Relaxed surfaces of Cu6FeTiSe8 (P-42m)

Miller indices refer to the conventional cell with roughly a = 5.6 Å, c = 11.3 Å. A slab's termination, or an adsorbate's site, needn't be the most stable one. Unless it was free, the lattice is the bulk crystal's, which may come from another functional.

A (112) slab with H added as an adsorbate (18 Cu, 3 Fe, 1 H, 24 Se and 3 Ti atoms, net moment 7.7 μB), relaxed in r2SCAN with the first 26 atoms held:
49
Lattice="7.919 0 0 0 13.6389 0 0 0 22.7802" pbc="T T F"
Ti 0 13.542 6.06
Fe 3.96 6.794 6.329
Se 0 2.142 6.747
Se 2.044 5.684 6.782
Se 5.875 5.684 6.782
Se 1.927 12.454 6.841
Se 5.992 12.454 6.841
Se 3.96 2.221 6.913
Se 3.96 8.995 6.883
Se 0 9.025 6.973
Cu 3.96 4.519 7.647
Cu 1.936 1.069 7.699
Cu 5.984 1.069 7.699
Cu 1.979 7.907 7.684
Cu 5.94 7.907 7.684
Cu 0 11.312 7.733
Ti 3.96 2.222 9.324
Fe 0 9.041 9.324
Se 1.988 1.082 10.137
Se 5.931 1.082 10.137
Se 0 4.516 10.13
Se 3.96 4.506 10.116
Se 1.942 7.949 10.103
Se 5.977 7.949 10.103
Se 0 11.261 10.126
Se 3.96 11.305 10.187
Cu 1.981 3.375 10.94
Cu 5.938 3.375 10.94
Cu 0 6.805 10.919
Cu 1.974 10.18 10.94
Cu 5.945 10.18 10.94
Cu 3.96 13.567 10.935
Ti 0 4.494 12.56
Fe 3.96 11.353 12.577
Se 1.984 10.262 13.342
Se 5.935 10.262 13.342
Se 3.96 13.578 13.33
Se 1.974 3.325 13.373
Se 5.945 3.325 13.373
Se 0 6.815 13.371
Cu 1.872 12.578 13.743
Cu 6.047 12.578 13.743
Cu 0 2.055 13.82
Cu 3.96 9.062 13.751
Cu 1.996 5.64 13.858
Cu 5.923 5.64 13.858
Se 3.96 6.804 14.38
Se 0 13.557 14.662
H 3.96 6.922 15.847

A (001) slab (12 Cu, 2 Fe, 16 Se and 2 Ti atoms, net moment 4.8 μB), relaxed in r2SCAN with the first 10 atoms held:
32
Lattice="7.919 0 0 0 7.919 0 0 0 25.8045" pbc="T T F"
Se 1.971 0 11.562
Se 5.948 0 11.562
Se 1.988 3.96 11.562
Se 5.931 3.96 11.562
Cu 0 0 12.974
Cu 3.96 3.96 12.974
Se 0 1.942 14.373
Se 3.96 2.017 14.373
Se 3.96 5.902 14.373
Se 0 5.977 14.373
Cu 0 0 7.648
Se 0 2.011 8.758
Se 3.96 2.005 8.761
Se 0 5.908 8.758
Se 3.96 5.914 8.761
Cu 2.018 1.959 10.15
Cu 5.901 1.959 10.15
Ti 3.96 3.96 10.117
Cu 2.018 5.96 10.15
Cu 5.901 5.96 10.15
Ti 0 0 10.191
Fe 0 0 15.739
Cu 1.987 1.96 15.74
Cu 5.932 1.96 15.74
Fe 3.96 3.96 15.685
Cu 1.987 5.959 15.74
Cu 5.932 5.959 15.74
Se 1.903 0 17.045
Se 6.016 0 17.045
Se 1.938 3.96 17.114
Se 5.981 3.96 17.114
Cu 3.96 3.96 18.162

A (112) slab (24 Cu, 4 Fe, 32 Se and 4 Ti atoms, net moment 9.2 μB), relaxed in r2SCAN with the first 32 atoms held:
64
Lattice="7.919 0 0 0 13.6389 0 0 0 26.0039" pbc="T T F"
Cu 1.98 3.371 10.595
Cu 5.939 3.371 10.595
Cu 0 6.81 10.615
Cu 1.98 10.19 10.595
Cu 5.939 10.19 10.595
Cu 3.96 13.571 10.574
Se 3.96 11.305 11.343
Se 1.988 1.082 11.394
Se 5.931 1.082 11.394
Se 0 4.516 11.4
Se 3.96 4.506 11.415
Se 1.942 7.949 11.427
Se 5.977 7.949 11.427
Se 0 11.261 11.404
Ti 3.96 2.222 12.206
Fe 0 9.041 12.206
Cu 1.98 1.072 13.818
Cu 5.939 1.072 13.818
Cu 3.96 4.511 13.839
Cu 1.98 7.892 13.818
Cu 5.939 7.892 13.818
Cu 0 11.272 13.797
Se 0 2.207 14.638
Se 3.96 2.217 14.624
Se 0 9.006 14.567
Se 3.96 8.962 14.628
Se 1.971 12.422 14.617
Se 5.948 12.422 14.617
Se 2.017 5.65 14.651
Se 5.902 5.65 14.651
Fe 3.96 6.742 15.43
Ti 0 13.561 15.43
Se 3.96 6.799 6.9
Se 0 13.558 6.98
Cu 0 2.085 7.749
Cu 2.087 5.75 7.706
Cu 5.832 5.75 7.706
Cu 3.96 8.919 7.781
Cu 1.867 12.511 7.828
Cu 6.052 12.511 7.828
Se 1.974 3.392 8.164
Se 5.945 3.392 8.164
Se 0 6.831 8.175
Se 2.02 10.189 8.193
Se 5.899 10.189 8.193
Se 3.96 13.53 8.19
Fe 3.96 11.302 8.943
Ti 0 4.539 8.975
Cu 3.96 9.011 17.023
Cu 0 2.216 17.105
Cu 1.98 5.603 17.069
Cu 5.939 5.603 17.069
Cu 2.023 12.405 17.058
Cu 5.897 12.405 17.058
Se 3.96 6.718 17.78
Se 0 13.556 17.841
Se 0 6.688 17.871
Se 2.033 10.15 17.915
Se 5.886 10.15 17.915
Se 1.918 3.38 17.972
Se 6.001 3.38 17.972
Se 3.96 13.477 18.005
Fe 0 4.487 18.429
Ti 3.96 11.239 18.694

A (113) slab (24 Cu, 4 Fe, 32 Se and 4 Ti atoms, net moment 9.2 μB), relaxed in r2SCAN with the first 23 atoms held:
64
Lattice="7.919 0 0 3.9595 16.2607 0 0 0 25.5159" pbc="T T F"
Se 7.919 12.866 11.008
Se 3.96 12.811 11.06
Cu 1.98 2.345 11.406
Cu 5.939 2.345 11.406
Fe 3.96 10.476 11.406
Se 5.948 16.204 11.735
Se 9.89 16.204 11.735
Cu 7.919 5.712 12.108
Se 3.96 3.295 12.435
Se 7.919 3.308 12.423
Ti 3.96 0.899 12.758
Cu 5.939 9.03 12.758
Cu 9.899 9.03 12.758
Se 1.942 6.667 13.13
Se 5.977 6.667 13.13
Cu 3.96 12.347 13.408
Se 3.96 9.973 13.712
Se 7.919 9.918 13.764
Fe 7.919 7.583 14.11
Cu 5.939 15.714 14.11
Cu 9.899 15.714 14.11
Se 5.931 13.311 14.439
Se 9.907 13.311 14.439
Se 3.96 15.979 7.142
Se 6.013 12.532 7.753
Se 9.825 12.532 7.753
Cu 5.809 14.831 7.888
Cu 10.029 14.831 7.888
Cu 7.919 1.658 8.366
Se 7.919 15.736 8.413
Se 3.96 6.456 8.47
Fe 7.919 13.394 8.675
Se 1.972 2.857 9.028
Se 5.947 2.857 9.028
Cu 2.093 5.256 9.05
Cu 5.826 5.256 9.05
Se 7.919 6.225 9.725
Cu 3.96 8.375 9.735
Cu 5.929 11.928 10.04
Cu 9.909 11.928 10.04
Ti 7.919 3.819 10.054
Se 5.887 9.532 10.411
Se 9.951 9.532 10.411
Cu 7.919 15.222 10.734
Cu 3.96 2.825 14.854
Se 3.96 0.43 15.134
Se 7.919 0.448 15.121
Cu 1.98 6.147 15.493
Cu 5.94 6.147 15.493
Ti 3.96 14.244 15.455
Se 2.042 3.787 15.94
Se 5.877 3.787 15.94
Cu 7.919 9.492 16.116
Se 7.919 7.099 16.411
Se 3.96 7.053 16.496
Fe 3.96 4.786 16.606
Cu 5.993 12.831 16.833
Cu 9.845 12.831 16.833
Se 5.991 10.442 17.208
Se 9.847 10.442 17.208
Cu 3.96 15.992 17.3
Se 3.96 13.765 17.874
Se 7.919 13.674 18.007
Ti 7.919 11.34 18.194

A (212) slab (30 Cu, 5 Fe, 40 Se and 5 Ti atoms, net moment 12.6 μB), relaxed in r2SCAN with the first 32 atoms held:
80
Lattice="12.4364 0 0 -2.5213 12.2646 0 0 0 24.9955" pbc="T T F"
Se 10.495 6.644 10.737
Se 5.58 0.511 10.786
Cu 3.697 2.038 10.789
Fe 9.915 2.038 10.789
Se 8.099 3.546 10.797
Ti 2.436 8.171 10.789
Cu 8.655 8.171 10.789
Se 0.559 9.694 10.781
Se 1.814 1.02 11.928
Cu -0.075 2.541 11.916
Se 4.314 4.08 11.943
Cu 2.436 5.614 11.93
Cu 4.947 8.687 11.945
Se 9.21 10.19 11.944
Cu 7.394 11.746 11.93
Se 6.814 7.19 11.96
Se 10.495 1.53 13.02
Ti 2.436 3.057 13.072
Cu 8.655 3.057 13.072
Se 0.559 4.58 13.064
Se 3.059 7.662 13.069
Cu 1.176 9.19 13.072
Fe 7.394 9.19 13.072
Se 5.578 10.697 13.08
Cu 2.436 0.501 14.213
Se 6.814 2.076 14.243
Cu 4.947 3.574 14.228
Se 9.21 5.077 14.227
Cu 7.394 6.633 14.213
Se -0.708 8.172 14.211
Cu 9.841 9.693 14.198
Se 1.793 11.231 14.226
Se 5.376 6.008 7.238
Se -2.394 12.071 7.276
Se 9.335 5.295 7.422
Se 1.779 11.307 7.391
Se 6.603 2.469 7.497
Se -0.765 8.225 7.46
Cu 2.321 0.237 7.781
Cu 7.476 6.581 7.882
Cu 10.081 9.849 7.877
Cu 4.768 3.935 7.994
Ti 4.915 1.068 8.468
Fe 9.912 7.228 8.502
Se 8.096 8.745 8.544
Se 2.94 2.472 8.558
Cu 3.897 6.756 8.8
Cu 11.309 0.879 8.858
Cu 7.402 1.615 9.61
Cu 9.879 4.607 9.614
Se 4.319 9.059 9.589
Cu 2.455 10.715 9.605
Se 9.27 0.066 9.674
Se 11.722 3.029 9.667
Se 1.8 6.104 9.674
Cu -0.086 7.68 9.65
Fe 7.4 4.074 15.331
Se 5.494 5.649 15.317
Se 7.974 8.685 15.298
Ti -0.071 10.2 15.341
Se -2.004 11.773 15.337
Se 3.043 2.564 15.354
Cu 1.142 4.11 15.382
Cu 6.148 10.211 15.383
Cu 7.387 1.541 16.544
Cu 9.836 4.615 16.51
Cu -0.118 7.622 16.507
Cu 2.43 10.744 16.549
Se 6.706 12.249 16.516
Se 11.732 3.111 16.577
Se 1.739 6.083 16.636
Se 4.324 9.244 16.599
Cu 6.23 4.985 17.355
Cu -1.212 11.142 17.4
Fe 4.851 11.293 17.408
Se 7.976 3.57 17.672
Ti -0.115 5.098 17.67
Se 10.507 6.59 17.715
Se 0.552 9.688 17.689
Se 5.64 0.438 17.753
